Relaxed structures from a DFT study of an N vacancy near the interface of Al2O3 on GaN(0001)

They can include metastable forms and reference structures, such as a clean host or a free molecule. Learned potentials proposed many of the starting structures, and made any amorphous part.

A periodic cell (Al52Ga75H4N74O79, charge +2, net moment 1 μB), relaxed in r2SCAN:
284
Lattice="11.4785 0 0 -0.4415 11.47 0 -0.3313 -0.3754 23.6772" pbc="T T T"
N 7.856 5.497 0.039
N 0.794 10.089 0.035
N 8.736 2.457 0.106
N 2.525 4.006 0.077
N 10.95 4.787 0.125
N 6.538 0.172 0.228
N 0.334 1.686 0.182
N 4.749 6.265 0.165
N 6.962 8.554 0.15
N 3.904 9.366 0.183
N 1.682 7.062 0.257
N 10.041 7.834 0.292
N 9.153 10.891 0.282
Ga 5.159 1.483 0.657
Ga 2.158 2.189 0.675
Ga 10.471 3.004 0.746
Ga 7.353 3.737 0.66
Ga 4.317 4.467 0.728
Ga 2.545 10.626 0.729
Ga 8.297 0.732 0.839
Ga 1.222 5.241 0.783
Ga 9.568 6.007 0.785
Ga 6.555 6.752 0.76
Ga 3.486 7.576 0.797
Ga 0.336 8.362 0.815
Ga 5.669 9.829 0.812
Ga 10.964 11.336 0.784
Ga 8.68 9.087 0.875
N 5.185 1.441 2.66
N 2.11 2.192 2.661
N 10.5 2.965 2.712
N 7.399 3.728 2.674
N 4.316 4.49 2.706
N 9.606 6.019 2.749
N 6.53 6.788 2.73
N 3.444 7.566 2.747
N 2.54 10.62 2.705
N 10.953 11.375 2.735
N 8.287 0.691 2.773
N 1.228 5.263 2.758
N 0.349 8.336 2.762
N 8.723 9.092 2.805
N 5.65 9.856 2.757
Ga 3.436 0.93 3.324
Ga 0.352 1.692 3.339
Ga 5.646 3.209 3.315
Ga 2.568 3.956 3.296
Ga 10.917 4.742 3.328
Ga 7.834 5.498 3.345
Ga 4.767 6.274 3.337
Ga 1.68 7.069 3.335
Ga 6.508 0.185 3.352
Ga 8.722 2.48 3.354
Ga 10.053 7.807 3.372
Ga 6.956 8.57 3.39
Ga 3.874 9.363 3.353
Ga 0.795 10.118 3.386
Ga 9.178 10.884 3.383
N 6.518 0.18 5.311
N 3.423 0.933 5.297
N 0.348 1.69 5.312
N 8.743 2.467 5.324
N 5.646 3.22 5.29
N 2.558 3.964 5.305
N 10.931 4.741 5.336
N 7.85 5.513 5.31
N 4.76 6.287 5.305
N 1.67 7.055 5.331
N 10.063 7.803 5.336
N 6.967 8.585 5.342
N 3.867 9.354 5.317
N 0.783 10.101 5.342
N 9.185 10.878 5.34
Ga 1.233 5.254 5.67
Ga 8.287 0.674 5.946
Ga 5.188 1.442 5.934
Ga 7.41 3.733 5.937
Ga 4.334 4.5 5.902
Ga 9.602 6.031 5.947
Ga 6.534 6.797 5.935
Ga 3.449 7.569 5.929
Ga 5.638 9.869 5.942
Ga 11.386 -0.09 5.979
Ga 2.1 2.181 5.953
Ga 10.506 2.945 5.961
Ga 0.333 8.326 5.968
Ga 8.742 9.092 5.963
Ga 2.545 10.624 5.958
N -0.078 -0.095 7.943
N 8.293 0.659 7.905
N 5.171 1.448 7.888
N 2.084 2.201 7.925
N 10.526 2.946 7.934
N 7.421 3.739 7.896
N 4.314 4.517 7.856
N 9.608 6.024 7.909
N 6.537 6.816 7.886
N 3.428 7.565 7.888
N 0.34 8.298 7.931
N 8.769 9.083 7.919
N 5.634 9.877 7.895
N 2.527 10.622 7.915
Ga 8.714 2.424 8.546
Ga 5.657 3.216 8.504
Ga 4.777 6.303 8.498
Ga 6.98 8.619 8.518
Ga 3.88 9.384 8.541
Ga 6.511 0.196 8.553
Ga 3.435 0.908 8.586
Ga 2.701 3.858 8.601
Ga 7.809 5.531 8.565
Ga 1.722 7.226 8.649
Ga 10.055 7.793 8.604
Ga 0.784 10.104 8.62
Ga 9.191 10.871 8.582
Ga 0.344 1.655 8.65
Ga 10.688 4.683 8.673
N 5.63 3.254 10.422
N 4.784 6.321 10.411
N 6.985 8.668 10.445
N 6.485 0.25 10.495
N 3.397 0.922 10.531
N 8.742 2.448 10.476
N 2.602 3.974 10.503
N 7.815 5.533 10.52
N 10.067 7.748 10.545
N 3.851 9.373 10.472
N 9.216 10.883 10.524
N 0.345 1.627 10.63
N 10.864 4.732 10.57
N 1.698 7.029 10.561
N 0.799 10.01 10.573
Ga 1.22 5.213 11.004
Ga 7.394 3.716 11.057
Ga 4.401 4.564 11.091
Ga 6.515 6.877 11.087
Ga 3.513 7.594 11.108
Ga 8.764 9.113 11.109
Ga 5.633 9.927 11.074
Ga 8.275 0.66 11.186
Ga 5.149 1.517 11.173
Ga 2.12 2.188 11.227
Ga 10.469 2.894 11.184
Ga 2.536 10.605 11.217
Ga 9.516 6.038 11.315
Ga 0.32 8.247 11.286
Ga -0.518 11.257 11.316
H 8.309 0.602 12.716
O 1.094 5.042 12.822
O 6.588 7.398 12.84
O 4.777 1.949 12.931
O 7.316 3.362 12.867
O 4.786 4.786 12.914
O 3.886 7.514 12.894
O 9.079 8.958 12.925
O 5.319 10.013 12.877
O 1.838 2.472 13.038
O 10.392 3.01 13.088
O 9.033 6.129 13.144
O -0.248 10.701 13.096
O 2.547 10.829 13.081
O 0.23 7.845 13.157
Al 8.142 7.678 13.691
Al 5.605 3.303 13.755
Al 0.508 3.608 13.811
Al 5.3 8.407 13.826
Al 8.712 2.908 13.908
Al 4.046 6.073 13.926
Al 0.85 6.383 13.953
Al 4.148 10.921 13.956
Al 10.565 9.201 14.1
Al 1.132 11.124 14.322
Al 2.851 2.394 14.523
O 8.662 1.327 14.745
O -0.271 5.222 14.828
O 2.445 6.187 14.751
Al 9.35 5.741 14.937
O 6.966 8.638 14.858
O 5.548 0.491 15.006
O 4.131 3.594 14.986
O 4.253 9.441 14.978
O 5.089 6.874 15.065
O 9.648 7.633 15.098
O 3.07 0.724 15.187
O 0.432 0.776 15.191
O 6.675 2.982 15.214
O 8.981 4.027 15.19
O 0.702 9.599 15.226
O 9.44 10.256 15.222
O 1.377 3.138 15.35
Al 10.154 0.513 15.382
Al 7.038 1.176 15.598
O 7.534 5.958 15.648
Al 7.959 9.655 15.955
Al 6.505 7.331 16.14
Al 7.459 4.235 16.29
Al 4.516 0.851 16.503
Al 2.444 6.513 16.497
Al 0.634 2 16.646
Al -0.132 5.107 16.644
O 7.257 11.108 16.57
Al 4.333 3.969 16.722
Al 4.082 9.18 16.671
O 10.329 1.495 16.83
O 0.746 6.585 16.827
O 2.614 8.228 16.841
Al 0.969 9.048 16.885
O 9.743 5.836 16.952
Al 9.613 7.619 17.038
O 7.965 8.279 17.085
O 6.154 1.461 17.207
O 3.805 2.37 17.264
O 5.913 4.535 17.354
O 3.209 5.215 17.406
O 5.333 8.068 17.355
O 10.752 8.917 17.434
O 0.053 3.601 17.509
O 3.987 10.772 17.467
O 8.5 3.837 17.772
Al 9.531 2.464 18.035
Al 7.136 0.379 18.09
O 1.52 1.407 18.123
O 1.547 9.845 18.462
Al 9.056 5.369 18.702
O 8.488 1.193 18.767
Al 3.279 2.317 18.953
O 9.688 7.22 18.999
Al 5.069 7.684 19.068
Al 10.274 9.33 19.114
Al 1.536 -0.025 19.196
Al 5.883 4.641 19.186
O 5.906 10.802 19.26
O -0.629 11.041 19.3
Al 0.31 3.483 19.383
O 2.136 3.681 19.37
Al 2.919 5.328 19.375
O 4.639 6.015 19.415
O 1.656 6.647 19.437
O 3.743 8.819 19.432
O 8.683 10.133 19.367
Al 4.094 10.66 19.369
O 10.558 2.215 19.49
O 10.699 4.968 19.457
O 3.391 0.605 19.603
Al 1.937 8.45 19.647
Al 9.864 0.515 19.684
O 4.801 3.271 19.656
O 7.524 5.211 19.702
Al -0.207 6.677 19.825
O 6.498 8.098 19.94
Al 7.112 9.692 19.868
O 0.103 8.512 20.08
O 1.578 -0.284 21.134
O 6.725 2.082 21.339
O 0.527 3.623 21.315
O 3.031 5.152 21.305
O 3.978 10.626 21.329
O 9.328 0.638 21.417
Al 5.233 2.938 21.532
O 5.797 4.768 21.531
O 2.033 8.643 21.472
O 3.405 2.29 21.558
O 8.954 3.86 21.582
Al 7.593 5.132 21.636
O 10.782 6.325 21.566
O 7.237 9.761 21.64
Al 3.162 0.46 21.664
O 8.017 6.919 21.729
O 4.828 7.643 21.744
O 10.024 9.266 21.749
Al 2.231 3.647 21.849
Al 0.471 9.591 21.757
Al 8.341 2.134 21.89
Al 10.6 4.523 21.907
Al 6.629 8.071 21.882
Al 4.474 5.898 21.974
Al 3.661 9.004 21.999
Al 9.622 7.531 22.139
Al 8.761 10.482 22.136
H -0.021 1.287 22.837
H 6.242 -0.233 22.883
H 1.346 6.71 22.913
N 3.092 0.509 23.648
N 5.262 2.862 23.65

A periodic cell (Al52Ga75H4N74O79, charge +3), relaxed in r2SCAN:
284
Lattice="11.4785 0 0 -0.4415 11.47 0 -0.3313 -0.3754 23.6772" pbc="T T T"
N 7.852 5.497 0.037
N 0.793 10.089 0.033
N 8.733 2.456 0.102
N 2.523 4.006 0.082
N 10.949 4.788 0.13
N 6.961 8.554 0.149
N 6.537 0.172 0.224
N 0.334 1.684 0.174
N 4.749 6.264 0.159
N 3.904 9.366 0.178
N 1.68 7.06 0.266
N 10.038 7.835 0.289
N 9.152 10.89 0.281
Ga 5.159 1.481 0.649
Ga 2.157 2.184 0.661
Ga 10.468 2.999 0.731
Ga 7.352 3.736 0.651
Ga 4.321 4.467 0.716
Ga 2.544 10.624 0.721
Ga 8.296 0.731 0.831
Ga 1.221 5.239 0.783
Ga 9.562 6.01 0.773
Ga 6.553 6.752 0.752
Ga 3.49 7.577 0.785
Ga 0.331 8.365 0.805
Ga 5.668 9.829 0.805
Ga 10.963 11.335 0.776
Ga 8.678 9.088 0.868
N 5.185 1.44 2.658
N 2.109 2.183 2.653
N 10.497 2.957 2.702
N 7.401 3.728 2.672
N 4.324 4.49 2.699
N 9.597 6.024 2.741
N 6.528 6.789 2.728
N 3.45 7.568 2.739
N 2.54 10.617 2.703
N 10.951 11.376 2.732
N 8.286 0.689 2.77
N 1.227 5.262 2.788
N 0.343 8.342 2.756
N 8.722 9.091 2.802
N 5.651 9.856 2.754
Ga 6.508 0.183 3.343
Ga 3.438 0.925 3.314
Ga 0.351 1.691 3.329
Ga 8.72 2.475 3.345
Ga 5.651 3.206 3.306
Ga 2.586 3.936 3.266
Ga 10.889 4.734 3.297
Ga 7.827 5.498 3.337
Ga 4.767 6.274 3.328
Ga 1.685 7.096 3.306
Ga 3.877 9.365 3.344
Ga 10.05 7.808 3.364
Ga 6.956 8.57 3.382
Ga 0.793 10.123 3.378
Ga 9.177 10.883 3.374
N 6.518 0.179 5.306
N 3.424 0.93 5.295
N 0.348 1.692 5.31
N 8.745 2.465 5.321
N 5.648 3.219 5.288
N 2.567 3.954 5.293
N 10.919 4.738 5.323
N 7.848 5.514 5.309
N 4.756 6.286 5.305
N 1.671 7.064 5.321
N 10.063 7.801 5.335
N 6.969 8.584 5.338
N 3.868 9.351 5.314
N 0.782 10.102 5.34
N 9.186 10.875 5.337
Ga 1.231 5.253 5.457
Ga 8.288 0.67 5.934
Ga 5.19 1.439 5.924
Ga 2.102 2.177 5.94
Ga 10.506 2.944 5.949
Ga 7.413 3.732 5.924
Ga 4.336 4.498 5.888
Ga 9.599 6.031 5.936
Ga 6.532 6.798 5.926
Ga 3.448 7.569 5.916
Ga 5.642 9.868 5.93
Ga 2.545 10.621 5.945
Ga 11.384 -0.088 5.97
Ga 0.33 8.327 5.955
Ga 8.742 9.091 5.957
N -0.085 -0.081 7.939
N 8.293 0.649 7.898
N 5.173 1.446 7.885
N 2.085 2.185 7.922
N 10.53 2.944 7.931
N 7.438 3.741 7.891
N 4.325 4.517 7.852
N 9.6 6.029 7.907
N 6.524 6.821 7.882
N 3.432 7.566 7.884
N 0.33 8.309 7.927
N 8.772 9.079 7.918
N 5.644 9.879 7.887
N 2.526 10.606 7.91
Ga 8.706 2.398 8.544
Ga 5.692 3.206 8.499
Ga 4.774 6.304 8.509
Ga 6.984 8.621 8.519
Ga 3.907 9.398 8.539
Ga 6.516 0.193 8.552
Ga 3.446 0.874 8.585
Ga 7.782 5.543 8.565
Ga 10.049 7.795 8.616
Ga 0.769 10.136 8.62
Ga 9.189 10.865 8.583
Ga 0.342 1.658 8.665
Ga 2.86 3.704 8.67
Ga 10.506 4.632 8.736
Ga 1.768 7.436 8.723
N 5.632 3.255 10.415
N 4.785 6.32 10.418
N 6.985 8.668 10.446
N 6.488 0.248 10.491
N 3.399 0.92 10.528
N 8.747 2.448 10.472
N 2.608 3.969 10.51
N 7.816 5.533 10.519
N 3.852 9.369 10.469
N 9.217 10.881 10.524
N 0.348 1.624 10.64
N 10.858 4.727 10.579
N 1.7 7.034 10.567
N 10.067 7.747 10.553
N 0.8 10.007 10.571
Ga 1.217 5.211 11.002
Ga 7.398 3.714 11.062
Ga 4.419 4.567 11.113
Ga 6.519 6.881 11.098
Ga 3.529 7.596 11.131
Ga 8.76 9.114 11.12
Ga 5.637 9.927 11.084
Ga 8.275 0.657 11.191
Ga 5.156 1.513 11.174
Ga 10.468 2.877 11.212
Ga 2.538 10.601 11.224
Ga 2.121 2.171 11.255
Ga 9.508 6.048 11.34
Ga 0.307 8.255 11.313
Ga -0.521 11.251 11.327
H 8.311 0.605 12.719
O 1.09 5.048 12.813
O 6.59 7.404 12.846
O 4.779 1.953 12.921
O 7.316 3.359 12.864
O 4.798 4.789 12.924
O 3.887 7.515 12.908
O 9.08 8.955 12.93
O 5.312 10.016 12.88
O 1.838 2.48 13.049
O 10.388 3.011 13.098
O -0.247 10.695 13.097
O 2.544 10.827 13.079
O 9.029 6.128 13.154
O 0.233 7.843 13.165
Al 8.142 7.681 13.709
Al 5.607 3.296 13.765
Al 0.502 3.618 13.825
Al 5.304 8.414 13.843
Al 8.7 2.909 13.925
Al 4.054 6.072 13.94
Al 0.856 6.382 13.965
Al 4.141 10.927 13.967
Al 10.561 9.201 14.12
Al 1.131 11.122 14.333
Al 2.844 2.394 14.543
O 8.662 1.321 14.744
O -0.266 5.215 14.826
O 2.451 6.176 14.753
O 6.966 8.643 14.865
O 5.549 0.501 15.005
O 4.136 3.589 14.988
Al 9.351 5.742 14.952
O 4.253 9.447 14.985
O 5.094 6.88 15.073
O 9.647 7.636 15.101
O 3.073 0.715 15.18
O 0.432 0.776 15.197
O 6.689 2.981 15.21
O 8.985 4.03 15.198
O 0.698 9.594 15.228
O 9.438 10.258 15.229
Al 10.155 0.515 15.39
O 1.376 3.14 15.358
Al 7.042 1.173 15.605
O 7.536 5.962 15.65
Al 7.958 9.659 15.966
Al 6.509 7.334 16.153
Al 7.459 4.238 16.297
Al 4.521 0.852 16.509
Al 2.449 6.516 16.5
Al -0.125 5.111 16.648
O 7.255 11.112 16.577
Al 0.63 2.004 16.657
Al 4.332 3.969 16.727
Al 4.084 9.184 16.68
O 10.327 1.504 16.832
O 0.745 6.599 16.806
O 2.617 8.229 16.841
O 9.749 5.837 16.949
Al 0.967 9.037 16.887
Al 9.611 7.619 17.051
O 7.963 8.279 17.09
O 6.155 1.467 17.209
O 3.799 2.368 17.259
O 5.913 4.536 17.353
O 3.205 5.213 17.407
O 5.333 8.071 17.361
O 10.748 8.918 17.436
O 0.06 3.608 17.514
O 3.988 10.776 17.472
O 8.499 3.842 17.775
Al 9.526 2.467 18.042
Al 7.132 0.386 18.098
O 1.523 1.409 18.127
O 1.544 9.842 18.461
Al 9.055 5.37 18.708
O 8.486 1.197 18.772
Al 3.269 2.315 18.948
O 9.685 7.213 18.999
Al 5.067 7.685 19.074
Al 10.277 9.34 19.114
Al 1.538 -0.026 19.197
Al 5.88 4.64 19.188
O 5.906 10.804 19.264
O -0.628 11.047 19.298
Al 0.308 3.484 19.389
O 2.134 3.681 19.376
Al 2.915 5.328 19.376
O 4.636 6.015 19.419
O 1.651 6.647 19.429
O 3.742 8.822 19.436
O 8.684 10.136 19.369
Al 4.095 10.662 19.375
O 10.557 2.217 19.492
O 10.697 4.967 19.465
O 3.39 0.606 19.606
Al 1.936 8.45 19.647
Al 9.865 0.518 19.686
O 4.795 3.27 19.651
O 7.521 5.212 19.703
Al -0.209 6.677 19.828
O 6.5 8.098 19.94
Al 7.113 9.693 19.868
O 0.1 8.513 20.08
O 1.578 -0.286 21.134
O 6.723 2.08 21.335
O 0.525 3.621 21.321
O 3.025 5.156 21.306
O 3.978 10.628 21.331
O 9.329 0.64 21.418
Al 5.23 2.935 21.523
O 5.794 4.765 21.527
O 2.03 8.639 21.472
O 3.404 2.291 21.563
O 8.953 3.862 21.584
Al 7.591 5.131 21.63
O 10.784 6.327 21.57
O 7.237 9.762 21.641
Al 3.162 0.461 21.659
O 8.015 6.917 21.729
O 4.829 7.643 21.742
O 10.024 9.268 21.75
Al 2.229 3.648 21.846
Al 0.47 9.59 21.754
Al 8.339 2.134 21.883
Al 10.599 4.525 21.905
Al 6.629 8.071 21.877
Al 4.474 5.899 21.964
Al 3.66 9.004 21.991
Al 9.62 7.533 22.134
Al 8.761 10.483 22.133
H -0.022 1.282 22.829
H 6.242 -0.234 22.879
H 1.341 6.699 22.92
N 3.092 0.507 23.645
N 5.263 2.86 23.648

A periodic cell (Al52Ga75H4N74O79, charge +3), relaxed in HSE06:
284
Lattice="11.4785 0 0 -0.4415 11.47 0 -0.3313 -0.3754 23.6772" pbc="T T T"
N 7.851 5.497 0.044
N 0.792 10.09 0.039
N 8.733 2.456 0.11
N 2.523 4.006 0.087
N 10.95 4.788 0.138
N 6.536 0.172 0.232
N 0.333 1.685 0.183
N 4.748 6.267 0.162
N 6.959 8.555 0.154
N 3.902 9.366 0.179
N 1.678 7.06 0.277
N 10.037 7.836 0.29
N 9.153 10.891 0.281
Ga 5.158 1.482 0.653
Ga 2.156 2.184 0.666
Ga 10.468 2.999 0.738
Ga 7.351 3.737 0.654
Ga 4.32 4.47 0.718
Ga 2.544 10.625 0.723
Ga 8.296 0.729 0.835
Ga 1.221 5.239 0.791
Ga 9.561 6.012 0.774
Ga 6.552 6.754 0.754
Ga 3.489 7.579 0.788
Ga 0.329 8.366 0.809
Ga 5.666 9.829 0.808
Ga 10.961 11.336 0.781
Ga 8.678 9.089 0.868
N 5.184 1.441 2.663
N 2.11 2.183 2.657
N 10.495 2.958 2.707
N 7.4 3.729 2.677
N 4.324 4.492 2.701
N 9.595 6.027 2.743
N 6.526 6.79 2.73
N 3.45 7.571 2.743
N 2.539 10.617 2.706
N 10.95 11.377 2.737
N 8.286 0.689 2.774
N 1.227 5.262 2.802
N 0.341 8.345 2.76
N 8.721 9.093 2.804
N 5.649 9.857 2.758
Ga 6.508 0.184 3.345
Ga 3.438 0.925 3.318
Ga 0.351 1.692 3.333
Ga 8.719 2.475 3.347
Ga 5.651 3.208 3.308
Ga 2.59 3.934 3.268
Ga 10.883 4.734 3.299
Ga 7.827 5.5 3.338
Ga 4.766 6.275 3.331
Ga 1.685 7.102 3.308
Ga 3.877 9.366 3.348
Ga 10.049 7.81 3.366
Ga 6.955 8.571 3.384
Ga 0.792 10.125 3.381
Ga 9.176 10.883 3.377
N 6.518 0.181 5.308
N 3.424 0.931 5.299
N 0.349 1.695 5.314
N 8.745 2.466 5.323
N 5.647 3.221 5.291
N 2.566 3.956 5.295
N 10.918 4.74 5.323
N 7.848 5.517 5.31
N 4.755 6.286 5.308
N 1.67 7.066 5.322
N 10.064 7.802 5.338
N 6.969 8.585 5.34
N 3.868 9.352 5.318
N 0.781 10.104 5.344
N 9.186 10.876 5.34
Ga 1.23 5.254 5.428
Ga 8.287 0.671 5.934
Ga 5.19 1.44 5.926
Ga 2.102 2.18 5.943
Ga 7.413 3.735 5.923
Ga 4.334 4.499 5.891
Ga 9.599 6.032 5.938
Ga 6.53 6.8 5.927
Ga 3.447 7.57 5.919
Ga 5.641 9.869 5.931
Ga 2.545 10.622 5.948
Ga 11.384 -0.086 5.972
Ga 10.507 2.947 5.95
Ga 0.331 8.329 5.957
Ga 8.742 9.092 5.959
N -0.085 -0.076 7.942
N 8.293 0.65 7.898
N 5.172 1.449 7.888
N 2.087 2.188 7.926
N 10.53 2.949 7.933
N 7.44 3.744 7.89
N 4.324 4.517 7.856
N 9.6 6.031 7.91
N 6.52 6.823 7.884
N 3.431 7.567 7.889
N 0.331 8.312 7.931
N 8.772 9.08 7.92
N 5.645 9.881 7.887
N 2.526 10.605 7.913
Ga 6.516 0.193 8.55
Ga 8.707 2.4 8.538
Ga 5.696 3.21 8.496
Ga 4.773 6.304 8.512
Ga 6.984 8.622 8.518
Ga 3.91 9.399 8.538
Ga 3.445 0.872 8.585
Ga 7.78 5.548 8.562
Ga 10.051 7.796 8.617
Ga 0.767 10.14 8.62
Ga 9.189 10.867 8.582
Ga 0.342 1.663 8.668
Ga 2.873 3.694 8.682
Ga 10.491 4.63 8.745
Ga 1.771 7.454 8.733
N 5.631 3.26 10.412
N 4.787 6.32 10.422
N 6.987 8.672 10.445
N 6.488 0.248 10.49
N 3.397 0.924 10.529
N 8.749 2.457 10.465
N 2.607 3.974 10.515
N 7.817 5.535 10.517
N 3.851 9.371 10.469
N 9.22 10.882 10.523
N 0.348 1.628 10.644
N 10.859 4.732 10.581
N 1.701 7.035 10.569
N 10.069 7.748 10.554
N 0.803 10.007 10.572
Ga 1.217 5.214 11.012
Ga 7.397 3.716 11.062
Ga 4.42 4.568 11.121
Ga 6.522 6.885 11.097
Ga 3.533 7.597 11.132
Ga 8.762 9.116 11.119
Ga 5.636 9.928 11.084
Ga 8.278 0.665 11.178
Ga 5.158 1.517 11.168
Ga 10.466 2.881 11.216
Ga 2.539 10.605 11.226
Ga 2.12 2.176 11.262
Ga 9.507 6.051 11.341
Ga 0.309 8.255 11.318
Ga -0.518 11.252 11.325
H 8.323 0.632 12.713
O 1.081 5.049 12.82
O 6.599 7.411 12.843
O 4.789 1.955 12.91
O 7.313 3.363 12.862
O 4.786 4.785 12.935
O 3.895 7.514 12.906
O 9.088 8.955 12.928
O 5.309 10.01 12.88
O 1.838 2.487 13.057
O 10.383 3.013 13.101
O -0.24 10.694 13.096
O 2.547 10.829 13.084
O 9.03 6.135 13.156
O 0.237 7.84 13.171
Al 8.149 7.685 13.709
Al 5.601 3.289 13.768
Al 0.495 3.618 13.83
Al 5.31 8.41 13.843
Al 8.688 2.909 13.93
Al 4.057 6.08 13.942
Al 0.852 6.379 13.975
Al 4.142 10.915 13.969
Al 10.565 9.204 14.12
Al 1.129 11.122 14.338
Al 2.831 2.392 14.558
O 8.661 1.32 14.744
O -0.271 5.212 14.828
O 2.454 6.178 14.754
O 6.972 8.642 14.864
O 5.539 0.5 15.002
O 4.136 3.57 15
Al 9.343 5.746 14.957
O 4.26 9.442 14.989
O 5.101 6.885 15.068
O 9.641 7.636 15.104
O 3.062 0.716 15.189
O 0.428 0.775 15.198
O 6.695 2.978 15.206
O 8.978 4.034 15.197
O 0.694 9.597 15.233
O 9.442 10.259 15.226
Al 10.152 0.515 15.39
O 1.362 3.138 15.365
Al 7.037 1.166 15.599
O 7.533 5.96 15.665
Al 7.967 9.654 15.961
Al 6.512 7.339 16.151
Al 7.46 4.235 16.301
Al 4.519 0.845 16.51
Al 2.446 6.506 16.504
Al -0.133 5.1 16.648
O 7.258 11.107 16.566
Al 0.625 1.996 16.662
Al 4.336 3.956 16.738
Al 4.081 9.174 16.683
O 10.328 1.498 16.832
O 0.746 6.579 16.804
O 2.61 8.224 16.839
O 9.746 5.833 16.949
Al 0.965 9.037 16.89
Al 9.608 7.613 17.056
O 7.964 8.282 17.089
O 6.156 1.453 17.201
O 3.802 2.358 17.272
O 5.914 4.52 17.362
O 3.211 5.208 17.41
O 5.331 8.063 17.364
O 10.749 8.908 17.442
O 0.045 3.599 17.519
O 3.986 10.768 17.472
O 8.505 3.839 17.777
Al 9.535 2.466 18.041
Al 7.138 0.376 18.088
O 1.517 1.409 18.136
O 1.538 9.839 18.465
Al 9.057 5.362 18.713
O 8.492 1.188 18.761
Al 3.268 2.314 18.96
O 9.684 7.2 18.997
Al 5.064 7.686 19.079
Al 10.282 9.343 19.118
Al 1.537 -0.028 19.202
Al 5.879 4.639 19.196
O 5.908 10.801 19.259
O -0.63 11.047 19.305
Al 0.306 3.48 19.393
O 2.131 3.68 19.381
Al 2.917 5.325 19.381
O 4.636 6.016 19.421
O 1.651 6.646 19.433
O 3.737 8.821 19.436
O 8.688 10.131 19.383
Al 4.094 10.659 19.372
O 10.553 2.215 19.497
O 10.698 4.963 19.468
O 3.386 0.602 19.608
Al 1.931 8.449 19.65
Al 9.861 0.517 19.689
O 4.791 3.275 19.661
O 7.522 5.202 19.708
Al -0.212 6.673 19.828
O 6.492 8.106 19.948
Al 7.113 9.695 19.875
O 0.096 8.507 20.084
O 1.578 -0.289 21.136
O 6.724 2.098 21.346
O 0.526 3.624 21.325
O 3.03 5.152 21.309
O 3.975 10.626 21.328
O 9.32 0.641 21.42
Al 5.228 2.942 21.531
O 5.794 4.769 21.532
O 2.027 8.641 21.472
O 3.402 2.288 21.564
O 8.955 3.863 21.597
Al 7.59 5.129 21.636
O 10.777 6.325 21.57
O 7.238 9.76 21.646
Al 3.16 0.457 21.661
O 8.011 6.917 21.733
O 4.825 7.644 21.747
Al 2.23 3.647 21.849
O 10.027 9.267 21.756
Al 0.47 9.591 21.759
Al 8.337 2.138 21.893
Al 10.599 4.526 21.91
Al 6.626 8.071 21.883
Al 4.474 5.9 21.968
Al 3.656 9.004 21.991
Al 9.617 7.532 22.136
Al 8.762 10.482 22.132
H -0.025 1.283 22.841
H 6.241 -0.236 22.89
H 1.337 6.698 22.934
N 3.091 0.508 23.649
N 5.26 2.861 23.656
